Relaxed structures from a DFT study of one Re atom on free-standing pristine hexagonal bilayer SiO2

They can include metastable forms and reference structures, such as a clean host or a free molecule. Learned potentials proposed many of the starting structures, and made any amorphous part.

A slab (O56ReSi28, net moment 1 μB), relaxed in r2SCAN+rVV10:
85
Lattice="13.1546 4.5569 0 -10.5236 9.1137 0 0 0 18" pbc="T T F"
O 3.077 11.445 6.438
Re -9.666 8.716 6.739
O 1.337 6.617 7.039
O -6.579 6.874 7.045
O 2.503 8.953 6.996
O -1.276 2.116 7.106
O 0.095 4.346 7.139
O 10.554 4.452 7.064
O -5.115 4.619 7.087
O -1.311 6.682 7.102
O 3.976 6.721 7.056
O 9.231 6.788 7.108
O -3.937 6.935 7.102
O 6.583 7.033 7.104
O -2.497 9.115 7.133
O -1.776 11.672 7.135
O 1.298 1.84 7.176
O 5.662 4.622 7.18
O 0.681 10.895 7.219
O -4.295 11.127 7.206
O 3.701 2.959 7.298
Si 2.241 10.488 7.42
O -6.819 9.509 7.453
Si 0.016 5.907 7.621
Si 10.517 5.969 7.641
Si -5.251 6.145 7.612
Si 5.364 6.14 7.649
Si 2.62 7.448 7.556
Si -2.564 7.574 7.638
Si 7.966 7.664 7.632
Si -7.601 8.044 7.594
Si -0.311 12.088 7.65
Si 0.035 2.834 7.696
Si 5.248 3.177 7.75
Si -2.844 10.595 7.688
Si 2.846 1.704 7.829
O 2.636 10.678 8.986
O 0.009 5.961 9.229
O -5.256 6.106 9.227
O 2.623 7.473 9.164
O -2.554 7.58 9.249
O 7.961 7.631 9.241
O -7.662 7.707 9.199
O -0.268 12.23 9.246
O 0.058 2.881 9.297
O 10.533 6.003 9.251
O 5.297 6.137 9.26
O -2.756 10.588 9.301
O 2.62 1.758 9.407
O 5.281 3.121 9.36
Si 2.636 10.669 10.606
Si 0.013 6.038 10.841
Si -5.261 6.097 10.839
Si -7.838 7.64 10.783
Si 2.629 7.594 10.768
Si -0.066 12.144 10.836
Si 0.015 2.981 10.92
Si 10.516 6.038 10.87
Si 5.28 6.134 10.873
Si -2.608 7.58 10.86
Si 7.924 7.627 10.853
Si -2.667 10.61 10.913
Si 2.656 1.576 11.007
Si 5.278 3.096 10.973
O 2.65 9.154 11.165
O 1.304 11.379 11.176
O 3.925 11.464 11.153
O 1.31 6.856 11.34
O -1.337 2.262 11.41
O 0.035 4.521 11.389
O 10.517 4.529 11.432
O -5.192 4.583 11.386
O -6.598 6.804 11.401
O -1.308 6.781 11.387
O 9.203 6.808 11.39
O -3.952 6.867 11.376
O 3.937 6.87 11.373
O 6.581 6.924 11.394
O -7.818 9.134 11.414
O -2.611 9.087 11.431
O -1.336 11.357 11.436
O 6.568 2.278 11.492
O 3.952 2.37 11.548
O 5.317 4.631 11.465
O 1.293 2.239 11.562

A slab (O56ReSi28, net moment 3 μB), relaxed in r2SCAN+rVV10:
85
Lattice="13.1546 4.5569 0 -10.5236 9.1137 0 0 0 18" pbc="T T F"
O -1.325 2.283 5.44
O 1.306 2.271 5.44
O 3.937 2.283 5.44
O -5.26 4.555 5.441
O 0.001 4.555 5.44
O 5.263 4.555 5.44
O 10.525 4.555 5.44
O -6.587 6.827 5.44
O -3.956 6.84 5.441
O -1.325 6.828 5.44
O 1.306 6.84 5.44
O 3.937 6.827 5.441
O 6.568 6.84 5.441
O 9.199 6.827 5.44
O -7.892 9.112 5.44
O -2.629 9.112 5.44
O 2.632 9.112 5.44
O -3.956 11.384 5.441
O -1.325 11.397 5.439
O 1.306 11.384 5.439
O 3.937 11.397 5.44
Si 2.625 1.517 5.976
Si -0.006 3.036 5.976
Si 5.256 3.036 5.977
Si -5.267 6.074 5.977
Si -0.006 6.074 5.977
Si 5.256 6.074 5.977
Si 10.518 6.074 5.976
Si -7.899 7.593 5.976
Si -2.637 7.593 5.977
Si 2.625 7.593 5.977
Si 7.887 7.593 5.977
Si -2.637 10.631 5.977
Si 2.625 10.631 5.976
Si -0.006 12.15 5.976
O 2.625 1.517 7.588
O -0.006 3.037 7.588
O 5.256 3.036 7.589
O -5.268 6.075 7.589
O -0.006 6.074 7.589
O 5.256 6.074 7.589
O 10.518 6.074 7.588
O -7.898 7.593 7.588
O -2.636 7.594 7.589
O 2.624 7.593 7.589
O 7.887 7.593 7.589
O -2.636 10.631 7.589
O 2.625 10.63 7.588
O -0.006 12.149 7.588
Si 2.626 1.518 9.199
Si -0.006 3.038 9.199
Si 5.256 3.037 9.2
Si -5.267 6.074 9.2
Si -0.006 6.074 9.2
Si 5.256 6.074 9.2
Si 10.517 6.074 9.199
Si -7.897 7.593 9.199
Si -2.637 7.593 9.2
Si 2.625 7.593 9.2
Si 7.887 7.593 9.2
Si -2.637 10.631 9.2
Si 2.625 10.63 9.199
Si -0.007 12.149 9.199
O -1.319 2.273 9.735
O 1.312 2.281 9.735
O 3.943 2.273 9.737
O 6.574 2.281 9.736
O -0.011 4.555 9.737
O 5.252 4.555 9.737
O 10.513 4.555 9.735
O -6.58 6.838 9.737
O -3.95 6.83 9.737
O -1.319 6.838 9.737
O 1.312 6.83 9.737
O 3.942 6.837 9.737
O 6.573 6.83 9.737
O 9.204 6.837 9.737
O -7.903 9.112 9.735
O -2.641 9.112 9.737
O 2.62 9.112 9.737
O 7.883 9.112 9.737
O -1.319 11.386 9.737
O 1.312 11.394 9.735
O 3.943 11.386 9.735
Re -10.521 9.111 12.561

A slab (O56ReSi28, net moment 3 μB), relaxed in r2SCAN+rVV10:
85
Lattice="13.1546 4.5569 0 -10.5236 9.1137 0 0 0 18" pbc="T T F"
O 3.943 2.285 6.841
O 10.472 4.545 6.836
O 0 4.555 6.842
O -6.574 6.829 6.843
O 9.199 6.832 6.843
O 2.65 9.099 6.845
O 1.284 11.33 6.835
O -1.326 11.38 6.845
O 3.957 11.367 6.847
O -1.334 2.29 6.854
O 1.314 2.279 6.865
O 5.277 4.549 6.851
O -3.947 6.822 6.85
O -1.319 6.828 6.851
O 1.311 6.834 6.853
O 3.939 6.811 6.85
O 6.569 6.836 6.85
O -7.876 9.11 6.863
O -2.638 9.102 6.851
O 7.887 9.107 6.851
O -3.954 11.374 6.852
Si 2.639 1.522 7.39
Si -0.009 3.041 7.387
Si 5.263 3.032 7.388
Si -5.263 6.067 7.388
Si -0.003 6.072 7.388
Si 5.261 6.066 7.388
Si 10.51 6.064 7.378
Si -7.888 7.583 7.384
Si -2.635 7.585 7.388
Si 2.632 7.584 7.387
Si 7.886 7.589 7.387
Si -2.635 10.621 7.387
Si 2.627 10.62 7.377
Si -0.005 12.138 7.375
O 2.661 1.534 9.006
O 5.256 3.03 9
O -0.007 3.062 9.004
O -5.269 6.068 8.999
O -0.005 6.064 9
O 5.26 6.068 8.999
O 10.493 6.076 8.998
O -7.871 7.573 9.002
O -2.637 7.583 8.999
O 2.631 7.586 8.999
O 7.89 7.584 8.999
O -2.635 10.621 9
O 2.633 10.596 8.997
O -0.032 12.124 8.995
Re 2.627 13.662 9
Si 2.629 1.516 10.625
Si -0.004 3.034 10.624
Si 5.258 3.031 10.612
Si -5.264 6.064 10.611
Si -0.008 6.068 10.612
Si 5.258 6.067 10.61
Si 10.511 6.069 10.616
Si -7.888 7.588 10.622
Si -2.637 7.585 10.611
Si 2.627 7.58 10.611
Si 7.885 7.586 10.61
Si -2.64 10.62 10.611
Si 2.633 10.612 10.615
Si -0.015 12.132 10.612
O -5.251 4.546 11.147
O 5.277 4.55 11.147
O 10.512 4.543 11.141
O -3.953 6.829 11.148
O -1.322 6.828 11.148
O 1.306 6.831 11.146
O 3.935 6.811 11.149
O 6.562 6.843 11.148
O -2.636 9.103 11.149
O -3.954 11.378 11.147
O 1.302 11.361 11.138
O 3.951 11.373 11.15
O -1.34 2.297 11.151
O 1.333 2.311 11.165
O 3.942 2.284 11.159
O -0.011 4.554 11.158
O -6.583 6.81 11.156
O 9.19 6.812 11.155
O -7.84 9.108 11.161
O 2.639 9.097 11.155
O -1.327 11.381 11.157

A slab (O56ReSi28, net moment 1 μB), relaxed in r2SCAN+rVV10:
85
Lattice="13.1546 4.5569 0 -10.5236 9.1137 0 0 0 18" pbc="T T F"
O 3.914 11.423 6.437
O 3.975 6.749 6.531
O 1.311 6.836 6.504
O 2.692 9.058 6.451
O 1.287 2.3 6.567
O 3.917 2.287 6.608
O 5.32 4.504 6.605
O -0.035 4.588 6.563
O -6.635 6.823 6.609
O -4.006 6.847 6.611
O -1.358 6.83 6.564
O 6.604 6.816 6.625
O -7.914 9.136 6.59
O -2.616 9.097 6.625
O -3.967 11.318 6.611
O 1.287 11.317 6.584
O -1.341 11.416 6.598
O 7.896 9.103 6.659
O -1.329 2.285 6.817
O 9.225 6.799 6.836
O 10.579 4.535 6.852
Si 2.663 7.547 7.024
Si 2.656 10.578 6.991
Si 2.591 1.541 7.129
Si 5.263 2.989 7.145
Si 5.291 6.026 7.125
Si -0.012 6.115 7.085
Si -7.961 7.606 7.08
Si -2.666 7.576 7.138
Si 0.014 3.094 7.162
Si -5.313 6.079 7.158
Si 7.881 7.592 7.231
Si -2.624 10.616 7.16
Si 0.001 12.076 7.217
Si 10.543 6.051 7.394
O 2.684 7.53 8.637
O 2.829 10.518 8.591
O 2.551 1.545 8.748
O 5.286 6.011 8.738
O 0.013 6.207 8.696
O -2.691 7.526 8.749
O -8.069 7.617 8.702
O 5.248 2.953 8.757
O 0.183 3.225 8.753
O -5.379 6.122 8.77
O 7.778 7.658 8.835
O -2.62 10.609 8.771
O -0.028 11.886 8.802
O 10.555 6.052 9.014
Si 2.749 7.532 10.247
Si 2.674 10.348 10.17
Si 0.089 3.337 10.35
Si 5.255 5.95 10.349
Si 0.064 6.277 10.308
Si -8.099 7.662 10.304
Si 2.53 1.575 10.357
Si 5.274 2.934 10.367
Si -5.429 6.142 10.378
Si -2.693 7.539 10.36
Si 7.758 7.674 10.443
Si -2.587 10.582 10.387
Si 0.233 11.669 10.407
Si 10.584 6.487 10.582
O 1.112 10.26 10.55
O 3.335 8.98 10.699
O -1.439 3.078 10.787
O 3.791 6.45 10.819
O 1.251 7.269 10.791
O 3.563 11.622 10.822
O 1.198 2.302 10.935
O 3.883 2.278 10.891
O 5.42 4.448 10.893
O 0.467 4.814 10.86
O -1.391 6.714 10.866
O -6.818 6.857 10.861
O -4.091 6.899 10.896
O 6.452 6.86 10.943
O -2.563 9.049 10.894
O -8.067 9.157 10.893
O -3.977 11.227 10.912
O 9.122 7.026 11.002
O 7.676 9.2 10.959
O -1.292 11.366 10.955
Re 1.845 13.125 11.26
O 10.992 5.282 11.563

A slab (O56ReSi28, net moment 3 μB), relaxed in r2SCAN+rVV10:
85
Lattice="13.1546 4.5569 0 -10.5236 9.1137 0 0 0 18" pbc="T T F"
O 1.251 2.345 6.847
O 3.899 2.368 6.848
O -1.36 2.697 6.787
O 5.424 4.474 6.848
O -3.92 6.614 6.845
O 3.878 6.561 6.846
O -1.307 6.824 6.827
O 6.524 6.811 6.841
O -6.533 7.057 6.847
O 9.148 7.107 6.795
O 1.306 7.163 6.842
O -7.941 9.236 6.84
O 1.357 10.983 6.842
O -3.981 11.269 6.802
O 3.968 11.522 6.814
O 0.279 4.752 6.875
O -2.799 8.97 6.856
O 3.146 9.056 6.884
O 7.548 9.18 6.876
O -1.315 11.142 6.908
O 10.567 4.857 7.179
Si 2.583 1.625 7.39
Si 5.29 2.972 7.388
Si 0.044 3.252 7.385
Si 5.269 5.968 7.391
Si -5.348 6.122 7.393
Si 0.087 6.266 7.391
Si 10.508 6.487 7.353
Si -2.668 7.467 7.391
Si 2.76 7.582 7.392
Si -7.892 7.732 7.386
Si 7.751 7.678 7.389
Si -2.711 10.481 7.395
Si 2.821 10.551 7.382
Si 0.054 11.284 7.78
O 2.574 1.639 9
O 5.284 2.954 9.002
O -0.021 3.209 8.999
Re 10.861 4.275 8.998
O 5.279 5.998 9.002
O -5.344 6.138 9.002
O 0.073 6.271 9
O 10.53 6.596 9.001
O -2.663 7.437 9.002
O 2.75 7.547 9.001
O 7.819 7.622 9.002
O -7.895 7.717 9
O -0.014 10.148 9.003
O -2.829 10.506 9.002
O 2.855 10.621 8.997
Si 0.036 11.295 10.217
Si 2.581 1.623 10.61
Si 5.285 2.975 10.616
Si 0.046 3.254 10.613
Si 5.267 5.972 10.613
Si -5.347 6.118 10.612
Si 0.089 6.266 10.609
Si 10.517 6.486 10.649
Si -2.667 7.466 10.612
Si 2.757 7.589 10.609
Si -7.892 7.73 10.614
Si 7.756 7.672 10.616
Si -2.717 10.48 10.61
Si 2.813 10.562 10.612
O 10.612 4.858 10.824
O 0.296 4.753 11.122
O -2.796 8.969 11.149
O 3.129 9.067 11.116
O 7.564 9.175 11.131
O 1.352 11.015 11.145
O -1.324 11.146 11.098
O 1.243 2.334 11.151
O 3.891 2.377 11.153
O -1.364 2.717 11.213
O 5.42 4.477 11.155
O -3.922 6.618 11.16
O 3.878 6.573 11.158
O -1.309 6.815 11.174
O 6.523 6.813 11.163
O -6.54 7.044 11.156
O 9.147 7.085 11.207
O 1.302 7.168 11.158
O -7.93 9.234 11.159
O -3.99 11.265 11.202
O 3.962 11.529 11.182

A slab (O56ReSi28, net moment 1 μB), relaxed in r2SCAN+rVV10:
85
Lattice="13.1546 4.5569 0 -10.5236 9.1137 0 0 0 18" pbc="T T F"
O 10.752 5.737 6.403
O -1.271 10.401 7.024
O 3.915 2.265 7.145
O 1.234 2.429 7.095
O 6.506 6.757 7.119
O 9.082 7.681 7.054
O 1.405 10.366 7.073
O -3.926 11.196 7.089
O 3.954 11.44 7.147
O -1.387 3.445 7.201
O 5.469 4.399 7.16
O 3.806 6.371 7.245
O -1.306 6.81 7.222
O -6.483 7.249 7.235
O -8.137 9.23 7.167
Si -2.644 2.456 7.337
O 0.647 4.954 7.266
O -3.931 6.29 7.27
O 1.295 7.407 7.313
O -3.183 8.728 7.264
O 7.08 9.284 7.29
Si 0.067 11.257 7.331
O 3.493 8.907 7.379
Si -2.76 10.23 7.642
Si 2.523 1.63 7.674
Si 5.316 2.885 7.664
Si 0.163 3.482 7.684
Re 10.825 4.35 7.721
Si 5.277 5.888 7.714
Si -7.951 7.739 7.72
Si 7.592 7.809 7.668
Si 2.895 10.364 7.714
Si -5.46 6.13 7.782
Si 0.143 6.387 7.803
Si -2.751 7.269 7.783
Si 2.827 7.513 7.823
O 10.493 6.371 8.896
O 0.098 11.703 9.033
O -2.671 10.45 9.235
O 2.55 1.621 9.289
O 5.305 2.893 9.278
O 0.162 3.269 9.274
O 5.309 5.983 9.328
O -7.954 7.643 9.333
O 7.715 7.661 9.264
O 2.758 10.541 9.31
O -5.375 6.16 9.391
O 0.036 6.292 9.413
O -2.665 7.324 9.394
O 2.743 7.442 9.429
Si 10.528 6.132 10.529
Si 0.021 12.033 10.631
O 10.504 4.535 10.807
Si -2.63 10.547 10.84
Si 2.593 1.556 10.901
Si 5.287 2.954 10.888
Si 0.024 3.103 10.861
Si 5.307 5.998 10.943
Si -7.934 7.626 10.946
Si 7.857 7.595 10.862
Si 2.664 10.592 10.914
Si -5.323 6.086 10.997
Si 0.019 6.128 11.02
Si -2.65 7.501 10.997
Si 2.698 7.534 11.031
O -1.306 2.234 11.165
O 9.248 6.841 11.199
O -1.307 11.376 11.264
O 1.313 11.38 11.341
O 3.949 2.244 11.431
O 5.307 4.467 11.438
O -2.616 9.052 11.431
O -7.962 9.155 11.446
O -3.924 11.304 11.424
O 1.304 2.341 11.47
O -0.055 4.583 11.487
O 6.636 6.745 11.473
O -6.626 6.875 11.53
O 2.672 9.083 11.497
O 7.835 9.093 11.465
O 3.925 11.401 11.5
O -3.984 6.79 11.566
O -1.311 6.833 11.597
O 1.367 6.809 11.597
O 4.023 6.771 11.554

A slab (O56ReSi28, net moment 1 μB), relaxed in r2SCAN+rVV10:
85
Lattice="13.1546 4.5569 0 -10.5236 9.1137 0 0 0 18" pbc="T T F"
O 10.994 5.281 6.436
Re 1.846 13.122 6.738
O 9.123 7.025 6.997
O 7.678 9.2 7.039
O -1.291 11.367 7.045
O 1.199 2.301 7.064
O 3.884 2.276 7.109
O 5.417 4.448 7.103
O 0.462 4.813 7.134
O -1.392 6.715 7.133
O -6.818 6.856 7.14
O -4.092 6.901 7.102
O 6.453 6.86 7.056
O -2.564 9.05 7.102
O -8.068 9.156 7.106
O -3.976 11.23 7.088
O -1.439 3.074 7.22
O 3.791 6.451 7.18
O 1.249 7.267 7.207
O 3.563 11.622 7.178
O 3.332 8.981 7.297
Si 10.583 6.482 7.419
O 1.11 10.26 7.458
Si 2.53 1.574 7.642
Si 5.274 2.935 7.632
Si 0.09 3.337 7.65
Si 5.255 5.95 7.649
Si -5.429 6.142 7.621
Si -2.694 7.541 7.639
Si 7.759 7.673 7.556
Si -2.587 10.583 7.612
Si 0.232 11.671 7.593
Si 0.063 6.276 7.689
Si -8.099 7.662 7.697
Si 2.748 7.533 7.75
Si 2.674 10.348 7.831
O 10.55 6.043 8.985
O 5.248 2.957 9.242
O 0.193 3.229 9.246
O -5.377 6.121 9.229
O -2.694 7.53 9.25
O 7.779 7.658 9.164
O -2.617 10.607 9.227
O -0.03 11.897 9.197
O 2.552 1.543 9.251
O 5.287 6.01 9.26
O 0.013 6.203 9.301
O -8.07 7.62 9.298
O 2.682 7.534 9.361
O 2.837 10.516 9.409
Si 10.542 6.05 10.605
Si 0.017 3.095 10.836
Si -5.312 6.079 10.842
Si 7.882 7.592 10.768
Si -2.623 10.616 10.839
Si 0.001 12.078 10.782
Si 2.591 1.54 10.87
Si 5.263 2.99 10.853
Si 5.292 6.026 10.874
Si -0.012 6.114 10.913
Si -7.961 7.606 10.921
Si -2.666 7.577 10.861
Si 2.663 7.548 10.974
Si 2.657 10.578 11.008
O -1.331 2.291 11.175
O 10.584 4.536 11.155
O 9.223 6.796 11.164
O 7.901 9.103 11.341
O 1.284 2.295 11.432
O 3.915 2.292 11.39
O 5.325 4.505 11.395
O -0.03 4.588 11.437
O -6.636 6.819 11.39
O -1.36 6.827 11.432
O 6.602 6.82 11.374
O -4.008 6.85 11.388
O -7.908 9.136 11.412
O -2.612 9.098 11.376
O -3.968 11.314 11.386
O 1.286 11.314 11.412
O -1.342 11.42 11.4
O 3.973 6.746 11.465
O 1.309 6.84 11.493
O 2.695 9.058 11.55
O 3.913 11.426 11.564
